Relaxed structures: amorphous Si51Al26Sr23 oxide

A learned potential made each cell by melting and quenching, and DFT then relaxed it at 0 K.

A cell of the glass, with its volume free (Al10O62Si19Sr9), relaxed in r2SCAN+rVV10:
100
Lattice="11.3112 0 0 0 11.3112 0 0 0 11.3112" pbc="T T T"
O 8.034 2.056 0.031
O 9.433 6.615 0.349
Si 1.409 9.308 0.257
O 1.283 3.531 0.458
O 0.187 8.249 0.536
Sr 1.732 5.961 0.64
Si 9.87 8.121 0.699
O 5.988 3.314 0.832
Si 7.616 3.506 0.758
O 10.305 1.606 1.216
O 1.608 10.21 1.575
O 3.787 2.136 1.744
Si 4.651 3.477 1.835
O 3.673 4.804 1.779
O 8.398 3.571 2.178
O 9.456 8.483 2.184
Al 9.298 2.089 2.559
Sr 1.49 3.122 2.699
O 0.589 5.728 2.999
O 3.015 6.987 3.071
Al 0.885 10.539 3.114
O 8.285 0.834 3.229
O 5.231 3.849 3.335
Al 4.248 5.428 3.443
O 10.506 10.652 3.472
O 1.699 0.703 3.563
O 10.379 2.606 3.841
Al 9.126 8.354 3.833
Si 1.81 6.276 3.883
Sr 9.752 5.059 4.12
O 8.121 6.962 4.069
O 1.474 9.347 4.246
O 5.619 10.38 4.242
Si 9.238 11.293 4.221
Sr 5.405 1.629 4.415
O 2.706 4.98 4.425
O 5.256 6.442 4.454
O 8.323 9.866 4.565
Sr 3.928 8.651 4.713
O 10.44 8.033 4.948
O 2.852 2.51 4.973
Si 2.021 1.124 5.081
Al 6.784 6.796 5.176
Si 6.746 9.894 5.24
O 1.474 7.054 5.289
Si 0.655 8.493 5.343
O 9.621 0.826 5.528
Si 10.649 2.319 5.497
O 0.36 3.807 5.481
Al 2.083 3.929 5.714
O 3.088 0.138 5.847
O 6.962 2.579 5.818
O 6.481 8.422 5.822
O 0.662 1.373 5.909
O 9.539 3.086 6.502
O 7.612 5.97 6.521
O 6.893 10.95 6.456
O 0.604 9.112 6.791
Si 8.023 2.657 6.966
O 2.823 4.269 7.217
Sr 9.762 7.84 7.416
Si 3.178 0.312 7.497
O 3.754 1.825 7.902
O 4.361 10.573 7.866
Si 7.597 11.093 7.895
O 7.972 1.358 8.026
Si 7.427 5.413 8.023
O 1.77 0.009 8.121
O 7.546 3.796 8.108
O 8.704 9.972 8.17
Si 3.089 3.262 8.414
Al 1.116 9.709 8.518
O 5.976 5.867 8.629
O 2.501 8.62 8.569
O 8.596 6.135 8.947
O 10.907 9.006 9.092
O 6.551 10.853 9.147
O 1.786 2.915 9.266
O 4.302 3.911 9.385
Si 4.977 10.432 9.371
O 3.511 6.446 9.509
Si 4.8 5.464 9.729
Si 3.367 8.054 9.744
Al 9.647 9.987 9.71
Sr 6.071 2.06 9.769
O 4.855 8.837 9.833
O 10.27 2.823 10.146
O 11.222 5.282 10.051
Al 0.493 3.643 10.236
O 9.698 0.271 10.265
O 4.417 0.226 10.363
Al 9.517 5.412 10.369
O 1.318 10.324 10.357
Sr 7.057 7.305 10.896
Si 9.642 1.646 11.036
O 8.043 4.623 11.011
O 8.952 9.015 10.994
Sr 2.349 1.115 11.242
O 5.365 5.782 11.155
O 2.66 8.247 11.234

A cell of the glass, with its volume free (Al10O64Si20Sr9), relaxed in r2SCAN+rVV10:
103
Lattice="11.2178 0 0 0 11.2178 0 0 0 11.2178" pbc="T T T"
Sr 2.143 3.385 0.021
O 5.724 10.072 0.011
O 2.354 6.001 0.051
Sr 3.286 10.039 0.12
O 7.69 2.196 0.189
O 4.554 4.019 0.31
O 8.09 10.749 0.325
O 5.094 1.313 0.464
O 7.17 7.899 0.625
Si 0.543 0.698 0.882
O 7.066 5.218 1.032
Al 10.983 9.031 1.002
O 10.183 0.876 1.069
Si 5.97 8.917 1.137
Si 4.951 2.743 1.236
Si 9.909 5.044 1.22
O 0.984 10.381 1.23
O 4.591 8.117 1.315
Al 7.616 3.528 1.385
O 0.344 5.02 1.358
O 0.812 7.732 1.397
Si 1.425 6.26 1.472
Si 9.032 11.047 1.574
Al 7.713 6.673 1.747
O 1.204 1.813 1.879
O 9.435 6.442 2.002
O 3.556 2.713 2.145
O 9.79 9.69 2.085
O 9.18 3.904 2.177
Sr 4.623 5.74 2.152
O 6.158 3.075 2.255
O 6.497 9.608 2.513
O 8.115 0.496 2.738
O 2.299 5.994 2.764
Si 2.413 1.951 2.991
O 2.865 0.418 3.287
O 6.937 6.745 3.338
Si 6.978 10.806 3.495
O 5.713 0.443 3.928
Sr 1.093 9.977 4.216
O 2.057 2.785 4.296
Al 4.134 0.158 4.489
Sr 9.125 5.451 4.454
O 4.598 6.18 4.539
Si 6.041 6.818 4.709
O 7.731 10.123 4.728
O 3.705 9.696 4.913
Sr 2.31 5.94 5.229
O 5.952 8.303 5.351
O 0.796 8.088 5.619
O 0.967 0.791 5.7
O 7.001 5.979 5.726
O 9.268 8.234 5.725
O 10.053 10.669 5.739
O 3.652 1.088 5.883
Si 8.687 9.762 5.941
Al 2.191 2.077 5.955
Si 4.761 9.145 6.01
O 10.049 2.148 6.16
O 8.243 3.973 6.339
O 10.584 6.054 6.403
Si 10.678 7.667 6.411
Si 10.779 0.713 6.476
O 7.549 1.429 6.64
O 2.233 3.735 6.692
O 5.34 10.505 6.761
Si 8.668 2.502 6.924
Si 7.081 4.979 6.997
O 5.652 4.16 7.134
O 3.971 8.283 7.154
O 7.939 10.065 7.346
Al 6.724 0.229 7.583
Al 3.903 0.372 7.589
O 5.236 1.497 7.926
O 10.509 8.372 7.932
O 2.349 1.088 8.023
O 10.836 0.493 8.061
Si 5.238 3.067 8.305
Si 2.389 4.111 8.252
O 7.65 5.663 8.306
O 8.949 2.74 8.518
O 2.782 5.727 8.503
Sr 10.126 4.996 8.678
Si 4.398 8.686 8.706
O 3.75 3.424 8.862
O 4.013 10.271 8.894
Al 1.088 0.37 8.973
O 1.101 3.877 9.149
O 5.836 8.119 9.058
Si 0.149 8.648 9.289
O 1.228 9.833 9.288
O 7.116 0.583 9.365
O 6.366 3.332 9.407
O 0.819 7.161 9.51
Al 7.739 2.276 9.678
Sr 7.957 9.143 9.661
Si 2.333 6.67 9.758
O 3.346 7.925 9.764
Sr 6.061 5.778 10.12
O 1.142 1.052 10.632
O 10.365 8.878 10.559
O 9.502 4.917 10.917
Al 6.588 0.457 11.15

A cell of the glass, with its volume free (Al10O61Si19Sr8), relaxed in r2SCAN+rVV10:
98
Lattice="11.3816 0 0 0 11.3816 0 0 0 11.3816" pbc="T T T"
Al 1.928 4.942 0.021
O 3.086 6.241 0.498
Sr 7.442 0.542 0.823
O 6.219 4.339 0.817
Sr 9.838 4.412 1.106
Sr 4.041 3.061 1.887
O 1.856 4.693 1.895
O 5.916 6.782 1.852
O 5.291 1.024 2.028
Si 2.726 6.262 2.109
Si 6.402 5.291 2.159
O 6.261 9.939 2.151
O 8.022 5.382 2.445
O 1.624 7.386 2.429
O 11.238 3.211 2.579
O 10.223 6.504 2.749
O 8.467 1.513 2.84
Al 6.329 8.255 2.75
Si 5.444 11.106 2.942
Si 1.066 4.014 3.227
O 3.722 5.854 3.237
O 7.991 7.972 3.172
O 5.822 4.265 3.269
Si 8.734 6.59 3.36
Al 0.36 6.951 3.509
O 4.087 10.484 3.586
O 2.161 2.89 3.837
Sr 10.677 1.214 3.903
O 0.823 5.322 4.141
O 5.273 8.211 4.169
O 6.341 0.131 4.312
Al 7.606 1.427 4.314
Si 4.283 9.337 4.735
O 8.649 6.041 4.911
O 11.318 7.847 4.926
Al 5.675 3.962 4.994
O 0.237 10.584 5.036
O 6.402 2.391 5.221
O 3.806 1.173 5.284
Si 2.959 2.548 5.269
O 2.927 8.857 5.38
O 10.892 3.215 5.491
O 3.97 3.786 5.451
O 8.753 1.037 5.602
Sr 3.696 6.473 5.624
Si 10.952 9.262 5.661
Al 5.468 0.848 5.783
O 6.213 5.384 5.836
O 9.367 9.352 5.871
O 5.106 10.082 6.058
Sr 10.798 5.626 6.228
Si 7.607 6.108 6.231
O 1.762 2.093 6.312
Sr 2.09 10.812 6.607
Si 0.246 2.597 6.745
O 7.441 7.615 6.697
O 1.764 5.748 6.896
Si 9.184 1.006 7.14
O 0.312 9.111 7.21
O 10.826 1.269 7.274
O 8.444 5.236 7.336
Al 8.366 9.012 7.262
O 5.715 0.959 7.498
Si 5.13 9.316 7.555
O 4.568 7.852 7.674
O 0.501 3.69 7.934
O 8.852 11 7.925
Si 1.843 4.667 8.034
O 8.487 2.174 8.062
O 3.146 3.79 8.188
O 6.708 9.516 8.192
O 4.221 10.426 8.416
O 9.493 8.473 8.52
Si 11.034 8.933 8.713
Si 5.032 0.443 8.86
O 10.461 5.952 8.903
Al 8.915 5.167 9.007
O 1.72 5.508 9.499
O 11.055 10.32 9.538
O 4.079 1.491 9.567
O 0.563 7.896 9.617
Al 9.423 10.864 9.63
Si 8.678 2.388 9.659
Al 3.773 3.172 9.67
O 9.535 3.724 9.899
O 5.153 4.275 9.851
Si 0.288 6.332 9.86
Sr 4.556 6.859 9.943
Si 6.716 9.744 9.915
O 6.112 11.298 9.986
O 7.537 5.398 10.101
O 9.256 1.077 10.39
O 7.246 2.717 10.448
O 8.196 9.984 10.519
Si 6.558 4.215 10.601
O 5.83 8.635 10.552
O 2.79 3.474 11.084
O 0.238 5.671 11.348

A cell of the glass, with its volume free (Al10O64Si20Sr9), relaxed in r2SCAN+rVV10:
103
Lattice="11.6374 0 0 0 11.6374 0 0 0 11.6374" pbc="T T T"
O 5.223 4.745 0.025
Si 0.189 3.941 0.257
O 10.617 0.645 0.396
O 1.483 11.485 0.578
Si 0.476 1.13 0.658
Sr 8.49 1.821 0.762
O 1.552 4.636 0.756
Al 9.968 10.675 0.805
O 10.522 3.994 1.214
O 11.318 9.693 1.417
O 6.083 6.633 1.59
Al 5.105 5.154 1.742
O 7.985 8.517 1.731
O 2.325 9.104 1.729
Si 1.239 10.224 1.654
O 8.692 6.023 1.793
O 3.848 3.416 1.935
O 8.804 11.143 1.981
O 0.648 1.743 2.166
Al 2.512 4.6 2.24
Si 7.496 7.06 2.214
O 3.628 5.931 2.331
Sr 4.293 8.213 2.638
O 8.45 3.197 2.68
Al 9.59 4.725 2.668
Al 7.875 9.936 2.766
O 5.797 1.406 2.998
O 6.001 4.16 3.144
O 6.203 10.414 3.102
O 1.144 10.982 3.154
Al 4.78 2.784 3.279
Si 0.549 0.844 3.493
O 10.949 5.631 3.451
Sr 10.872 8.178 3.521
O 1.533 4.151 3.563
Si 7.477 3.804 3.844
O 7.077 7.179 3.811
Si 6.31 0.185 3.931
O 10.721 0.689 4.048
O 8.486 4.986 4.252
O 8.557 9.21 4.283
O 7.842 0.345 4.407
Si 0.394 4.849 4.438
O 1.556 1.369 4.636
O 3.882 2.72 4.741
Si 7.568 8.141 5.038
Al 9.412 0.38 5.119
O 3.57 7.809 5.082
O 7.092 2.984 5.233
O 5.386 0.153 5.267
O 11.117 3.779 5.257
O 0.703 8.522 5.323
O 1.013 5.913 5.459
Si 2.668 2.118 5.553
O 6.133 8.812 5.572
Al 1.929 7.345 5.785
Sr 1.467 10.661 5.908
O 9.39 2.006 6.06
Si 4.612 8.509 6.119
O 8.275 7.404 6.275
O 9.952 10.885 6.325
O 3.913 9.989 6.402
O 3.195 0.844 6.475
Si 7.858 2.308 6.505
O 1.812 3.129 6.503
Sr 9.248 5.201 6.506
Si 4.488 11.514 6.545
Al 11.164 2.615 6.569
O 7.306 0.909 7.066
O 0.038 1.041 7.054
O 3.506 5.096 7.19
O 2.173 7.512 7.522
O 4.857 7.676 7.472
Si 10.84 11.395 7.614
O 7.796 3.357 7.767
Si 2.509 3.987 7.786
Sr 11.335 8.099 7.764
O 10.733 3.531 7.986
O 0.322 10.316 7.976
O 5.165 11.595 8.012
Al 3.568 6.593 8.095
Si 6.667 0.367 8.448
Sr 7.098 8.088 8.374
O 1.282 4.871 8.484
O 10.393 6 8.61
O 3.069 2.926 8.802
O 9.806 0.008 8.865
Si 11.36 4.725 8.864
O 9.304 8.923 8.856
O 7.377 10.667 9.017
Si 7.183 3.181 9.326
O 5.838 4.074 9.32
O 6.734 1.587 9.518
Si 8.987 10.357 9.47
O 4.186 6.153 9.685
O 6.868 6.38 10.067
Si 5.55 5.455 10.212
O 8.207 3.516 10.498
O 11.274 4.58 10.5
Sr 9.035 5.76 10.935
Sr 3.378 3.171 11.006
O 9.035 10.327 11.053
O 0.78 2.441 11.392

A cell of the glass, with its volume free (Al10O62Si19Sr9), relaxed in r2SCAN+rVV10:
100
Lattice="11.2512 0 0 0 11.2512 0 0 0 11.2512" pbc="T T T"
O 11.098 9.623 0.359
Sr 5.524 3.829 0.479
O 0.649 4.878 0.513
O 9.711 1.339 0.588
O 7.03 1.452 0.596
O 8.42 3.991 0.798
O 6.392 6.688 0.877
Si 7.79 7.494 0.988
O 3.769 11.156 1.155
Al 3.087 1.605 1.303
Sr 10.984 7.35 1.307
O 7.249 9.007 1.441
Si 8.322 1.181 1.462
O 1.407 1.94 1.798
Al 0.822 3.629 1.78
O 4.123 5.819 2.052
O 8.714 10.962 2.119
O 4.497 2.231 2.158
Al 5.286 7.118 2.203
O 4.574 8.745 2.217
Si 8.936 3.722 2.299
O 8.626 6.895 2.329
Si 3.662 10.085 2.385
Sr 11.176 11.06 2.358
O 2.08 9.694 2.465
O 10.506 3.848 2.579
O 1.875 7.062 2.715
Si 7.498 10.034 2.703
O 8.495 2.185 2.755
O 1.935 4.435 2.839
O 6.35 11.147 2.763
Si 2.848 5.753 3.06
Al 5.154 1.086 3.291
O 7.954 4.556 3.317
O 11.222 8.68 3.402
Si 1.551 8.485 3.515
Si 7.836 6.137 3.552
O 6.348 6.744 3.635
O 3.972 11.037 3.681
O 7.838 9.263 4.028
O 3.191 5.777 4.617
O 5.681 1.963 4.742
O 10.323 0.135 4.784
O 2.441 8.739 4.811
O 8.753 6.465 4.943
O 2.954 2.249 5.106
Sr 1.381 4.013 5.169
Sr 8.355 1.86 5.343
Al 8.262 8.225 5.316
Sr 2.355 11.167 5.46
O 9.641 3.898 5.624
Si 4.408 2.118 5.782
Sr 4.113 7.488 5.986
O 9.565 8.957 6.137
Si 10.259 10.412 6.05
Si 9.444 5.34 6.245
O 6.885 7.926 6.321
O 4.393 0.681 6.564
O 0.504 10.091 6.594
O 4.638 3.356 6.797
O 10.906 5.922 6.772
O 9.484 0.1 7.204
O 2.527 5.108 7.184
O 1.772 7.779 7.322
O 8.317 5.578 7.382
O 6.973 0.488 7.516
Si 4 4.55 7.68
O 5.16 5.676 7.654
Al 1.201 6.188 7.672
Si 1.336 9.263 7.732
Si 6.701 8.476 7.828
O 5.365 9.36 7.751
Al 5.332 11.135 7.762
O 2.634 10.197 7.859
Si 8.24 11.014 8.186
O 7.978 9.413 8.286
Al 6.801 5.618 8.374
O 2.476 1.687 8.618
O 6.858 7.295 8.901
Sr 9.61 7.426 8.929
O 0.336 9.217 9.038
Al 2.968 0.108 9.16
O 3.735 4.027 9.198
O 4.699 0.175 9.351
O 0.866 6.222 9.386
O 9.3 2.572 9.555
Si 2.578 2.92 9.625
O 1.093 3.604 9.573
O 8.481 0.124 9.749
O 7.065 4.499 9.677
O 11.043 0.44 9.815
O 9.986 5.081 9.945
Si 9.673 1.18 10.205
Si 0.329 4.903 10.181
Al 8.634 4.018 10.278
Si 0.5 10.29 10.332
O 2.047 10.679 10.455
O 3.178 2.527 11.072
O 8.898 7.548 11.133
Sr 5.881 10.712 11.236

A cell of the glass, with its volume free (Al10O64Si20Sr9), relaxed in r2SCAN+rVV10:
103
Lattice="11.3962 0 0 0 11.3962 0 0 0 11.3962" pbc="T T T"
O 3.423 1.214 0.108
O 4.019 6.217 0.243
O 11.27 6.879 0.25
O 6.002 7.977 0.151
Al 6.451 9.664 0.228
Sr 1.544 4.364 0.306
O 8.683 1.199 0.465
O 6.214 2.104 0.511
Si 9.119 10.991 0.566
Si 1.991 0.755 0.807
O 6.251 5.014 0.809
O 3.66 8.709 0.815
Al 1.964 9.136 0.873
O 4.001 3.69 1.005
O 8.772 5.847 1.069
Al 4.586 2.011 1.167
Si 4.691 5.132 1.222
Si 7.57 1.975 1.371
O 1.85 10.755 1.51
Si 7.575 5.043 1.708
O 1.422 1.91 1.829
O 8.124 3.455 1.768
Si 0.198 6.865 1.867
O 6.402 10.064 1.946
O 1.414 7.929 2.045
O 8.983 10.604 2.149
O 0.354 5.312 2.267
O 4.42 1.044 2.566
O 7.336 1.11 2.726
O 4.465 5.68 2.736
O 10.33 7.509 2.717
Si 7.509 10.885 2.782
Sr 4.989 8.294 2.96
O 7.279 5.511 3.21
Si 1.772 2.226 3.433
O 2.583 3.58 3.354
Sr 9.778 4.035 3.588
Si 4.006 0.269 3.943
O 3.744 10.071 3.852
Al 3.767 4.659 3.992
O 0.32 2.437 4.231
O 2.525 1.055 4.271
Si 10.114 7.509 4.301
O 7.4 10.453 4.319
O 9.384 8.864 4.737
O 4.966 3.701 4.815
Al 7.435 6.207 4.797
O 6.933 7.892 4.766
O 9.221 6.21 4.856
O 7.713 3.171 4.953
O 2.894 5.729 5.078
O 4.974 0.624 5.181
O 0.041 7.204 5.164
Sr 2.009 8.871 5.194
Si 7.865 9.158 5.234
Si 6.372 3.691 5.646
Si 0.293 2.873 5.848
O 10.685 4.142 5.885
O 1.785 3.474 6.14
O 6.548 5.338 6.084
Sr 7.158 0.75 6.156
Al 10.863 5.891 6.293
O 0.922 10.549 6.308
Si 2.281 5.062 6.4
Sr 3.765 1.997 6.673
O 7.831 9.715 6.701
O 11.333 1.618 6.791
O 6.093 2.897 7.042
O 1.063 5.836 7.087
O 3.148 8.23 7.251
Si 0.68 0.228 7.427
O 3.494 4.747 7.417
O 9.826 6.491 7.534
O 5.681 7.345 7.784
Al 6.092 5.683 7.905
Si 4.489 8.382 8.111
O 5.078 9.909 8.107
O 2.023 0.802 8.174
O 7.654 5.216 8.555
O 11.121 10.969 8.632
O 7 0.322 8.663
Si 9.056 5.967 8.843
Sr 8.785 9.674 8.812
Sr 1.461 7.525 8.946
O 4.519 1.008 8.98
Si 3.488 4.591 9.068
Si 5.545 11.132 9.094
O 5.117 4.818 9.184
Sr 6.621 2.8 9.41
O 3.014 3.103 9.508
Al 2.883 1.364 9.653
O 2.397 5.536 9.745
O 3.989 8.003 9.665
O 8.924 7.322 9.824
O 9.935 5.068 9.9
Al 0.417 10.769 10.237
O 1.357 9.348 10.604
O 5.455 10.597 10.606
O 1.285 0.872 10.698
Al 9.707 6.355 11.121
O 8.079 10.062 11.141
Si 4.442 7.736 11.189
O 10.534 10.752 11.357
